Relaxed structures from a DFT study of the aqueous cleavage of the Ge-O bond of GeCl3-OGeH3 (a cluster model of GeO2) by H3PO4; 3 further explicit waters

They can include metastable forms and fragments. Learned potentials proposed many of the starting structures.

The reactants' complex (3 Cl, 2 Ge, 12 H, 8 O and 1 P atoms, singlet), relaxed in B3LYP-D4 in a continuum of water:
26
pbc="F F F"
Cl -2.887 -3.529 -0.334
Ge -2.43 -1.786 0.844
Cl -3.254 -0.065 -0.131
Cl -3.347 -2.006 2.778
O -0.697 -1.568 0.989
Ge 0.56 -2.603 1.92
O 1.237 2.982 -1.548
P -0.331 2.821 -1.654
O -0.616 1.436 -2.354
O -0.932 3.929 -2.423
O -0.904 2.758 -0.193
O 0.226 1.126 1.454
O 2.38 0.958 -0.314
O 0.544 -0.729 -1.394
H 1.862 -1.916 1.511
H 0.388 -4.027 1.384
H 0.19 -2.447 3.397
H 0.082 -1.093 -0.607
H 1.942 0.198 -0.766
H -0.156 0.232 1.343
H -0.479 2.088 0.454
H -0.193 0.609 -1.964
H 3.335 0.798 -0.343
H 1.118 1.059 1.051
H 1.735 2.238 -1.081
H 0.627 -1.463 -2.022

The products' complex (3 Cl, 2 Ge, 12 H, 8 O and 1 P atoms, singlet), relaxed in B3LYP-D4 in a continuum of water:
26
pbc="F F F"
Cl 0.48 -2.518 -2.766
Ge 1.274 -2.131 -0.761
Cl 1.279 -4.385 -0.205
Cl 3.473 -2.022 -0.579
O -2.73 1.025 -0.347
Ge -3.172 1.911 1.266
O -0.452 1.657 -1.22
P 0.738 1.069 -0.527
O 0.461 0.803 1.012
O 1.899 2.117 -0.579
O 1.232 -0.255 -1.143
O -2.525 -1.504 -0.124
O 0.159 -1.8 0.635
O 4.151 1.205 0.34
H -4.699 1.896 1.247
H -2.532 3.281 1.058
H -2.542 1.06 2.369
H -2.696 -0.005 -0.277
H 4.125 0.259 0.11
H 2.795 1.793 -0.226
H -2.633 -1.961 -0.972
H 0.264 -0.157 1.172
H -1.807 1.306 -0.729
H -1.583 -1.641 0.127
H 0.113 -2.558 1.244
H 4.929 1.553 -0.125

An intermediate (3 Cl, 2 Ge, 12 H, 8 O and 1 P atoms, singlet), relaxed in B3LYP-D4 in a continuum of water:
26
pbc="F F F"
Cl -1.07 2.346 2.434
Ge 0.471 1.079 1.321
Cl 1.602 0.512 3.207
Cl 1.795 2.845 0.791
O -0.727 -0.456 1.533
Ge -2.229 -0.816 2.596
O 0.133 -2.01 -0.38
P 1.446 -1.321 -0.591
O 2.592 -2.356 -0.247
O 1.731 -0.913 -2.081
O 1.618 -0.067 0.284
O 0.967 1.562 -2.592
O -0.552 1.446 -0.366
O -2.063 -0.501 -1.247
H -3.362 0.037 2.029
H -1.8 -0.458 4.016
H -2.395 -2.317 2.344
H -0.507 -1.188 0.88
H -1.199 0.721 -0.659
H 1.447 0.02 -2.329
H 1.699 2.2 -2.644
H 3.502 -2.043 -0.397
H -1.382 -1.2 -1.138
H 0.449 1.693 -3.403
H 0.033 1.6 -1.157
H -2.197 -0.417 -2.203

An intermediate (3 Cl, 2 Ge, 12 H, 8 O and 1 P atoms, singlet), relaxed in B3LYP-D4 in a continuum of water:
26
pbc="F F F"
Cl -0.064 1.467 -2.351
Ge -1.066 1.731 -0.405
Cl -3.033 2.408 -1.441
Cl -0.812 3.657 0.611
O -1.878 0.423 0.481
Ge -3.035 -0.855 -0.153
O 2.766 -0.028 1
P 1.215 -0.077 1.048
O 0.875 -0.235 2.545
O 0.696 -1.364 0.33
O 0.642 1.19 0.433
O 3.673 -0.153 -1.379
O -1.472 0.457 3.144
O 1.47 -1.68 -2.147
H -2.692 -1.08 -1.63
H -2.706 -2.062 0.735
H -4.458 -0.329 0.064
H 3.177 -0.041 0.05
H -0.078 0.068 2.85
H 0.951 -1.489 -0.641
H 3.678 0.715 -1.814
H 2.95 -0.66 -1.816
H -1.785 0.522 2.205
H -1.516 1.36 3.497
H 1.645 -2.603 -2.396
H 0.857 -1.341 -2.819

An intermediate (3 Cl, 2 Ge, 12 H, 8 O and 1 P atoms, singlet), relaxed in B3LYP-D4 in a continuum of water:
26
pbc="F F F"
Cl -2.696 -1.835 0.327
Ge -2.262 0.165 1.133
Cl -2.308 0.407 3.302
Cl -4.403 0.869 0.807
O -0.372 -0.4 1.231
Ge 0.439 -1.992 1.803
O 0.068 2.599 -1.268
P -1.408 2.05 -1.237
O -1.486 0.75 -2.108
O -2.376 3.061 -1.706
O -1.605 1.615 0.267
O 1.516 1.245 0.435
O 2.781 -0.651 -0.972
O 0.244 -1.143 -2.002
H 1.784 -1.497 2.335
H 0.541 -2.869 0.555
H -0.52 -2.52 2.868
H 1.145 -0.958 -1.648
H 3.473 -0.417 -1.612
H 2.045 1.708 1.103
H 0.301 0.305 0.971
H -0.761 0.034 -2.005
H 3.141 -1.395 -0.462
H 2.119 0.608 -0.03
H 0.697 2.127 -0.636
H -0.095 -1.866 -1.45

A reactant or product on its own (3 Cl, 1 Ge, 2 H, 4 O and 1 P atoms, singlet), relaxed in B3LYP-D4 in a continuum of water:
11
pbc="F F F"
O -1.395 1.274 -0.581
P -0.216 1.127 0.282
O -0.577 1.314 1.798
O 0.969 2.146 0.073
O 0.479 -0.297 0.153
Ge -0.068 -1.803 -0.628
Cl -1.962 -2.388 0.167
Cl -0.204 -1.504 -2.738
Cl 1.436 -3.236 -0.157
H 0.153 1.227 2.439
H 1.385 2.141 -0.808
